Relaxed structures from a DFT study of the (22-41) twin boundary in WC-type MoP

They can include metastable forms and reference structures, such as a clean host or a free molecule. Learned potentials proposed many of the starting structures, and made any amorphous part.

One form of the boundary (32 Mo and 32 P atoms), relaxed in r2SCAN:
64
Lattice="5.6036 0 0 2.8018 6.565 0 0 0 25.7554" pbc="T T T"
Mo 6.738 4.026 0.198
P 3.006 2.487 0.583
Mo 1.133 0.951 1.004
P 5.811 5.965 1.376
Mo 3.937 4.426 1.776
P 5.799 2.896 2.171
Mo 3.929 1.344 2.532
P 2.999 6.353 2.937
Mo 6.744 4.811 3.381
P 2.982 3.285 3.724
Mo 1.127 1.713 4.075
P 3.01 0.241 4.49
Mo 3.98 5.222 4.87
P 5.811 3.579 5.345
Mo 3.91 2.143 5.589
P 5.555 0.352 5.969
Mo 1.97 4.382 6.708
P 5.347 5.508 7.104
P 2.526 2.231 7.717
Mo 4.341 0.621 7.871
Mo 4.406 3.68 8.425
P 2.631 5.268 8.844
Mo 1.67 0.261 9.136
P 5.435 1.806 9.58
Mo 1.69 3.333 9.919
P 5.423 4.868 10.314
Mo 7.27 6.415 10.773
P 2.605 1.401 11.086
Mo 4.469 2.944 11.505
P 2.597 4.478 11.909
Mo 4.474 6.03 12.27
P 5.399 1.004 12.703
Mo 1.668 2.539 13.076
P 5.399 4.078 13.461
Mo 7.272 5.614 13.882
P 2.594 0.6 14.254
Mo 4.469 2.139 14.654
P 2.607 3.669 15.048
Mo 4.476 5.221 15.409
P 5.406 0.212 15.814
Mo 1.662 1.754 16.259
P 5.424 3.28 16.602
Mo 7.279 4.852 16.953
P 5.396 6.324 17.367
Mo 4.425 1.343 17.748
P 2.594 2.986 18.223
Mo 4.496 4.422 18.466
P 2.85 6.213 18.846
Mo 6.435 2.183 19.585
P 3.058 1.057 19.982
P 5.879 4.334 20.595
Mo 4.064 5.944 20.749
Mo 4 2.886 21.302
P 5.774 1.297 21.722
Mo 6.736 6.304 22.014
P 2.971 4.759 22.457
Mo 6.715 3.232 22.797
P 2.982 1.697 23.192
Mo 1.136 0.15 23.65
P 5.8 5.164 23.964
Mo 3.936 3.621 24.383
P 5.808 2.087 24.787
Mo 3.931 0.535 25.148
P 3.007 5.562 25.58

One form of the boundary (30 Mo and 30 P atoms), relaxed in r2SCAN:
60
Lattice="5.6036 0 0 2.8018 6.565 0 0 0 24.0018" pbc="T T T"
Mo 6.58 4.043 0.241
P 2.843 2.512 0.607
Mo 0.971 0.953 0.992
P 5.634 5.986 1.403
Mo 3.788 4.433 1.817
P 5.653 2.872 2.178
Mo 3.801 1.357 2.54
P 2.829 6.358 2.945
Mo 6.549 4.805 3.359
P 2.809 3.283 3.8
Mo 0.985 1.68 4.064
P 3.03 0.275 4.607
Mo 3.844 5.2 4.815
P 5.29 3.173 5.272
Mo 1.835 4.028 6.067
P 5.613 5.635 6.526
Mo 4.638 0.621 6.641
P 2.699 2.098 7.087
Mo 4.555 3.735 7.547
P 2.736 5.323 7.888
Mo 1.798 0.236 8.395
P 5.534 1.798 8.617
Mo 1.832 3.32 9.078
P 5.571 4.858 9.499
Mo 7.427 6.423 9.856
P 2.755 1.392 10.283
Mo 4.618 2.929 10.636
P 2.747 4.46 11.029
Mo 4.619 6.008 11.456
P 5.546 1.002 11.833
Mo 1.826 2.522 12.242
P 5.562 4.053 12.608
Mo 7.434 5.612 12.993
P 2.771 0.579 13.404
Mo 4.618 2.132 13.818
P 2.753 3.693 14.179
Mo 4.605 5.208 14.541
P 5.577 0.207 14.946
Mo 1.856 1.76 15.36
P 5.597 3.282 15.801
Mo 7.42 4.885 16.065
P 5.376 6.29 16.608
Mo 4.561 1.365 16.816
P 3.116 3.392 17.272
Mo 6.57 2.537 18.068
P 2.792 0.93 18.527
Mo 3.767 5.944 18.642
P 5.707 4.467 19.088
Mo 3.85 2.83 19.548
P 5.669 1.242 19.889
Mo 6.608 6.329 20.396
P 2.872 4.767 20.618
Mo 6.573 3.246 21.079
P 2.835 1.707 21.5
Mo 0.978 0.142 21.856
P 5.65 5.173 22.284
Mo 3.788 3.636 22.637
P 5.658 2.105 23.029
Mo 3.787 0.557 23.457
P 2.859 5.563 23.834

One form of the boundary (32 Mo and 32 P atoms), relaxed in r2SCAN:
64
Lattice="5.6036 0 0 2.8018 6.565 0 0 0 25.5679" pbc="T T T"
P 7.056 3.833 0.195
Mo 5.188 2.298 0.619
P 1.462 0.748 1
Mo 7.979 5.779 1.384
P 4.242 4.253 1.774
Mo 2.375 2.694 2.163
P 4.237 1.156 2.561
Mo 5.193 6.172 2.978
P 7.055 4.616 3.337
Mo 5.204 3.095 3.701
P 1.43 1.531 4.111
Mo 7.952 6.544 4.522
P 4.214 5.025 4.964
Mo 2.389 3.42 5.223
P 4.434 2.014 5.768
Mo 2.447 0.377 5.979
P 6.692 4.912 6.432
Mo 3.235 5.769 7.229
P 4.211 0.811 7.69
Mo 6.039 2.361 7.806
P 4.094 3.837 8.248
Mo 5.953 5.475 8.703
P 1.335 0.497 9.049
Mo 3.197 1.977 9.558
P 6.932 3.54 9.779
Mo 3.231 5.061 10.245
P 4.169 0.032 10.656
Mo 6.024 1.597 11.015
P 4.158 3.14 11.445
Mo 6.021 4.67 11.803
P 4.148 6.204 12.197
Mo 3.217 1.188 12.601
P 1.35 2.732 12.979
Mo 3.218 4.267 13.403
P 6.943 5.817 13.784
Mo 0.426 0.786 14.168
P 4.164 2.312 14.558
Mo 6.03 3.871 14.947
P 4.169 5.409 15.345
Mo 3.213 0.393 15.762
P 1.35 1.95 16.121
Mo 3.201 3.47 16.485
P 6.976 5.034 16.894
Mo 0.454 0.021 17.306
P 4.192 1.54 17.748
Mo 6.016 3.145 18.007
P 3.971 4.551 18.552
Mo 5.958 6.188 18.763
P 1.714 1.653 19.216
Mo 5.171 0.796 20.013
P 4.194 5.754 20.474
Mo 2.366 4.204 20.59
P 4.312 2.728 21.032
Mo 2.452 1.09 21.487
P 7.071 6.068 21.833
Mo 5.208 4.588 22.342
P 1.474 3.025 22.563
Mo 5.175 1.504 23.029
P 4.236 6.533 23.44
Mo 2.382 4.968 23.799
P 4.247 3.425 24.229
Mo 2.385 1.895 24.587
P 4.257 0.361 24.981
Mo 5.188 5.378 25.385

One form of the boundary (64 Mo and 64 P atoms), relaxed in r2SCAN:
128
Lattice="5.6036 0 0 0 13.13 0 0 0 25.7086" pbc="T T T"
Mo 1.312 4.59 0.202
Mo 4.104 11.163 0.209
P 3.185 3.045 0.591
P 0.38 9.629 0.593
Mo 4.114 8.075 0.941
Mo 1.299 1.522 1
P 0.373 6.554 1.349
P 3.149 13.108 1.377
Mo 4.137 4.985 1.745
Mo 1.28 11.57 1.813
P 3.15 10.004 2.132
P 0.397 3.455 2.231
Mo 1.275 8.479 2.542
Mo 4.108 1.89 2.552
P 3.162 6.951 2.848
P 0.373 0.398 2.991
Mo 1.372 5.417 3.312
Mo 4.088 11.957 3.289
P 3.213 3.8 3.693
P 0.328 10.41 3.772
Mo 4.119 8.829 4.058
Mo 1.332 2.29 4.169
P 3.149 0.751 4.6
P 0.413 7.248 4.578
Mo 4.106 5.778 4.733
P 2.981 10.718 5.021
Mo 1.166 12.303 4.995
P 2.001 5.149 5.632
Mo 3.993 2.748 5.721
Mo 1.26 9.158 5.7
P 0.26 1.335 6.148
P 3.177 7.712 6.161
Mo 4.261 10.052 6.867
Mo 1.274 3.385 6.971
P 5.01 5.014 6.961
P 2.333 11.696 7.136
Mo 4.339 0.066 7.558
Mo 1.471 6.599 7.596
P 2.51 1.605 7.947
P 5.284 8.144 7.892
Mo 4.265 3.179 8.412
Mo 1.487 9.744 8.404
P 5.238 11.28 8.725
P 2.398 4.693 8.773
Mo 4.272 6.233 9.116
Mo 1.493 12.816 9.184
P 5.228 1.209 9.494
P 2.44 7.786 9.499
Mo 1.484 2.746 9.936
Mo 4.296 9.321 9.872
P 5.24 4.33 10.307
P 2.449 10.889 10.312
Mo 1.495 5.856 10.691
Mo 4.311 12.416 10.688
P 2.446 0.831 11.109
P 5.225 7.4 11.073
Mo 4.308 2.361 11.485
Mo 1.498 8.943 11.468
P 2.431 3.899 11.865
P 5.225 10.472 11.872
Mo 4.293 5.451 12.251
Mo 1.501 12.021 12.268
P 2.424 7.012 12.644
P 5.231 0.421 12.678
Mo 1.499 1.967 13.064
Mo 4.292 8.54 13.057
P 5.224 3.501 13.447
P 2.419 10.085 13.445
Mo 1.49 5.055 13.795
Mo 4.305 11.608 13.854
P 2.455 0.022 14.231
P 5.23 6.576 14.203
Mo 1.467 8.145 14.599
Mo 4.323 1.56 14.667
P 2.453 3.126 14.987
P 5.207 9.675 15.085
Mo 4.329 4.651 15.396
Mo 1.496 11.24 15.406
P 2.442 6.179 15.703
P 5.231 12.732 15.845
Mo 1.515 1.173 16.144
Mo 4.231 7.713 16.166
P 2.39 9.33 16.548
P 5.275 2.72 16.626
Mo 1.485 4.301 16.913
Mo 4.272 10.84 17.023
P 5.191 5.882 17.432
P 2.455 12.379 17.454
Mo 1.497 7.352 17.587
Mo 4.437 0.827 17.849
P 2.623 2.412 17.876
P 3.602 7.981 18.487
Mo 4.344 3.972 18.554
Mo 1.611 10.382 18.575
P 2.427 5.418 19.015
P 5.344 11.795 19.003
Mo 1.342 3.078 19.722
P 0.593 8.116 19.815
Mo 4.33 9.745 19.825
P 3.271 1.434 19.99
Mo 1.265 13.064 20.412
Mo 4.133 6.531 20.451
P 0.319 4.986 20.747
P 3.094 11.525 20.802
Mo 4.117 3.387 21.259
Mo 1.338 9.951 21.267
P 0.365 1.85 21.579
P 3.206 8.437 21.628
Mo 4.11 0.314 22.038
Mo 1.332 6.897 21.97
P 0.375 11.921 22.349
P 3.164 5.344 22.353
Mo 1.307 3.809 22.726
Mo 4.12 10.384 22.79
P 3.154 2.242 23.167
P 0.364 8.8 23.162
Mo 1.293 0.714 23.543
Mo 4.108 7.274 23.546
P 0.378 5.73 23.927
P 3.157 12.299 23.963
Mo 4.105 4.187 24.322
Mo 1.295 10.769 24.34
P 0.379 2.658 24.726
P 3.172 9.231 24.72
Mo 4.103 1.109 25.122
Mo 1.31 7.679 25.105
P 3.179 6.119 25.499
P 0.373 12.709 25.532

One form of the boundary (64 Mo and 64 P atoms), relaxed in r2SCAN:
128
Lattice="8.4054 6.565 0 -2.8018 6.565 0 0 0 25.6146" pbc="T T T"
P 2.997 2.5 0.2
P 5.82 9.062 0.184
Mo 1.127 0.963 0.584
Mo 3.938 7.518 0.605
P 0.194 5.986 0.981
P 5.815 5.974 0.997
Mo -1.675 4.438 1.37
Mo 3.944 4.439 1.396
P 0.202 2.905 1.775
P 2.999 9.449 1.794
Mo 1.138 7.912 2.157
Mo 6.73 7.927 2.153
P -2.609 6.385 2.516
P 3.006 6.383 2.572
Mo 1.143 4.844 2.948
Mo 3.925 11.391 2.991
P 2.993 3.286 3.319
P 5.769 9.853 3.321
Mo 1.114 1.756 3.725
Mo 3.937 8.277 3.736
P 0.218 6.775 4.151
P 5.841 6.809 4.151
Mo -1.623 5.216 4.374
Mo 3.954 5.236 4.508
P 0.189 3.76 4.922
P 3.006 10.169 4.965
Mo 6.81 8.743 5.175
Mo 1.128 8.695 5.281
P 0.172 0.403 5.591
P 3.078 7.143 5.95
Mo 1.049 5.629 6.196
Mo 4.846 10.931 6.237
P 2.803 4.003 6.286
Mo 0.973 2.387 6.708
P 5.414 5.469 6.659
P 5.377 8.816 7.288
Mo 7.155 7.154 7.399
P 0.362 8.017 7.46
Mo -1.108 3.673 7.943
Mo 4.395 3.642 8.039
P 2.457 5.279 8.279
P 5.457 11.801 8.358
Mo 4.435 6.819 8.566
Mo -1.119 6.783 8.781
P -0.148 1.802 9.103
P 2.598 8.336 9.112
Mo 1.685 3.323 9.53
Mo 4.484 9.868 9.463
P 5.405 4.872 9.848
P -0.174 4.849 9.868
Mo 1.652 6.406 10.339
Mo 7.261 6.407 10.287
P 5.392 7.944 10.598
P -0.199 7.947 10.667
Mo -1.14 2.919 11.03
Mo 1.666 9.497 11.044
P 5.399 11.017 11.424
P 2.621 4.493 11.468
Mo -1.139 6.014 11.819
Mo 4.483 6.016 11.822
P -0.205 0.995 12.226
P 2.614 7.559 12.248
Mo 1.667 2.535 12.621
Mo 4.481 9.086 12.607
P -0.216 4.068 12.991
P 2.607 10.63 13.008
Mo 1.665 5.612 13.413
Mo 4.477 12.167 13.391
P 5.41 7.144 13.788
P -0.211 7.156 13.804
Mo 1.659 8.691 14.204
Mo 7.278 8.692 14.178
P 2.604 3.681 14.602
P 5.402 10.225 14.582
Mo -1.127 5.203 14.96
Mo 4.466 5.218 14.964
P 8.212 6.745 15.323
P 2.598 6.747 15.379
Mo 1.679 1.739 15.798
Mo 4.461 8.286 15.756
P -0.165 3.277 16.129
P 2.611 9.844 16.126
Mo 1.666 4.853 16.544
Mo 4.489 11.374 16.533
P -0.238 6.321 16.959
P 5.386 6.355 16.958
Mo 7.227 7.914 17.181
Mo 1.649 7.894 17.315
P 5.415 9.37 17.73
P 2.598 2.961 17.772
Mo -1.207 4.387 17.983
Mo 4.475 4.435 18.089
P 5.431 12.727 18.398
P 2.526 5.987 18.758
Mo 0.757 2.199 19.045
Mo 4.555 7.501 19.004
P 2.8 9.127 19.094
P 0.19 7.661 19.466
Mo 4.63 10.743 19.515
P 0.227 4.314 20.096
Mo -1.552 5.976 20.207
P 5.242 5.113 20.268
Mo 1.209 9.488 20.847
Mo 6.712 9.457 20.75
P 3.147 7.851 21.086
P 0.147 1.329 21.165
Mo 1.169 6.311 21.373
Mo 6.722 6.347 21.588
P 3.006 4.794 21.919
P 5.752 11.329 21.91
Mo 1.12 3.262 22.27
Mo 3.918 9.807 22.337
P 0.198 8.258 22.655
P 5.778 8.281 22.675
Mo -1.657 6.723 23.094
Mo 3.952 6.724 23.146
P 0.212 5.186 23.405
P 5.802 5.183 23.474
Mo 6.744 10.211 23.838
Mo 3.938 3.633 23.851
P 0.205 2.113 24.232
P 2.983 8.637 24.275
Mo 1.12 7.114 24.629
Mo 6.743 7.116 24.626
P 5.809 12.135 25.033
P 2.99 5.571 25.055
Mo 1.123 4.044 25.415
Mo 3.937 10.595 25.428

The cleaved cell (32 Mo and 32 P atoms, net moment 1.5 μB), relaxed in r2SCAN:
64
Lattice="5.6036 0 0 2.8018 6.565 0 0 0 38.7554" pbc="T T F"
P 5.157 5.637 7.025
Mo 7.035 4.194 7.198
Mo 4.264 0.53 7.832
P 2.583 2.234 7.849
Mo 4.48 3.751 8.445
P 2.668 5.287 8.822
Mo 1.706 0.265 9.16
P 5.437 1.783 9.511
Mo 1.696 3.34 9.971
P 5.422 4.885 10.347
Mo 7.285 6.434 10.749
P 2.622 1.418 11.127
Mo 4.49 2.948 11.509
P 2.61 4.489 11.923
Mo 4.485 6.038 12.291
P 5.41 1.01 12.699
Mo 1.68 2.544 13.108
P 5.413 4.083 13.471
Mo 7.286 5.623 13.89
P 2.61 0.605 14.275
Mo 4.483 2.147 14.663
P 2.623 3.677 15.067
Mo 4.491 5.227 15.426
P 5.42 0.223 15.827
Mo 1.675 1.762 16.276
P 5.436 3.288 16.617
Mo 7.293 4.86 16.964
P 5.408 6.331 17.384
Mo 4.436 1.351 17.76
P 2.605 2.997 18.239
Mo 4.509 4.429 18.48
P 2.863 6.222 18.856
Mo 6.446 2.193 19.602
P 3.065 1.061 19.995
P 5.884 4.342 20.61
Mo 4.068 5.95 20.763
Mo 4.002 2.893 21.313
P 5.776 1.304 21.732
Mo 6.74 6.312 22.03
P 2.974 4.764 22.469
Mo 6.718 3.237 22.804
P 2.984 1.705 23.203
Mo 1.137 0.156 23.66
P 5.803 5.167 23.977
Mo 3.938 3.627 24.396
P 5.812 2.093 24.799
Mo 3.933 0.544 25.157
P 3.006 5.571 25.592
Mo 6.734 4.032 25.968
P 3.008 2.489 26.357
Mo 1.134 0.959 26.777
P 5.806 5.977 27.137
Mo 3.934 4.426 27.537
P 5.798 2.902 27.949
Mo 3.933 1.342 28.312
P 3.006 6.351 28.704
Mo 6.75 4.824 29.087
P 2.98 3.282 29.514
Mo 1.112 1.741 29.879
P 3.015 0.219 30.282
Mo 4 5.21 30.551
Mo 4.134 2.074 31.224
P 5.921 3.717 31.211
P 5.599 0.262 31.73

The cleaved cell (32 Mo and 32 P atoms, net moment 2.5 μB), relaxed in r2SCAN:
64
Lattice="5.6036 0 0 2.8018 6.565 0 0 0 38.7554" pbc="T T F"
P 5.61 5.343 7.04
Mo 4.274 0.587 7.543
P 2.49 2.234 7.568
Mo 4.408 3.727 8.22
P 2.592 5.299 8.487
Mo 1.692 0.258 8.895
P 5.428 1.797 9.256
Mo 1.654 3.338 9.69
P 5.399 4.87 10.07
Mo 7.274 6.425 10.452
P 2.61 1.416 10.826
Mo 4.473 2.944 11.236
P 2.601 4.495 11.63
Mo 4.468 6.039 12.002
P 5.393 1.005 12.41
Mo 1.664 2.548 12.8
P 5.396 4.089 13.191
Mo 7.271 5.627 13.601
P 2.592 0.607 13.982
Mo 4.466 2.147 14.376
P 2.604 3.677 14.77
Mo 4.471 5.228 15.142
P 5.403 0.221 15.537
Mo 1.658 1.763 15.981
P 5.421 3.288 16.326
Mo 7.277 4.861 16.673
P 5.393 6.334 17.094
Mo 4.421 1.353 17.474
P 2.589 2.997 17.946
Mo 4.492 4.431 18.189
P 2.849 6.224 18.568
Mo 6.43 2.196 19.313
P 3.054 1.069 19.707
P 5.875 4.349 20.316
Mo 4.059 5.957 20.473
Mo 3.994 2.899 21.025
P 5.769 1.309 21.446
Mo 6.731 6.317 21.737
P 2.966 4.773 22.179
Mo 6.709 3.245 22.517
P 2.975 1.71 22.912
Mo 1.127 0.163 23.377
P 5.797 5.174 23.691
Mo 3.932 3.632 24.102
P 5.802 2.108 24.506
Mo 3.925 0.548 24.872
P 2.996 5.572 25.302
Mo 6.726 4.04 25.691
P 3.004 2.495 26.056
Mo 1.124 0.969 26.475
P 5.796 5.99 26.856
Mo 3.933 4.433 27.241
P 5.801 2.891 27.683
Mo 3.919 1.354 28.014
P 2.98 6.411 28.387
Mo 6.737 4.818 28.826
P 2.969 3.249 29.167
Mo 1.108 1.757 29.654
P 3.022 0.252 30.064
Mo 3.983 5.224 30.165
P 5.81 3.733 30.913
Mo 3.992 2.195 31.01
P 5.427 0.099 31.639
Mo 2.325 4.234 31.716
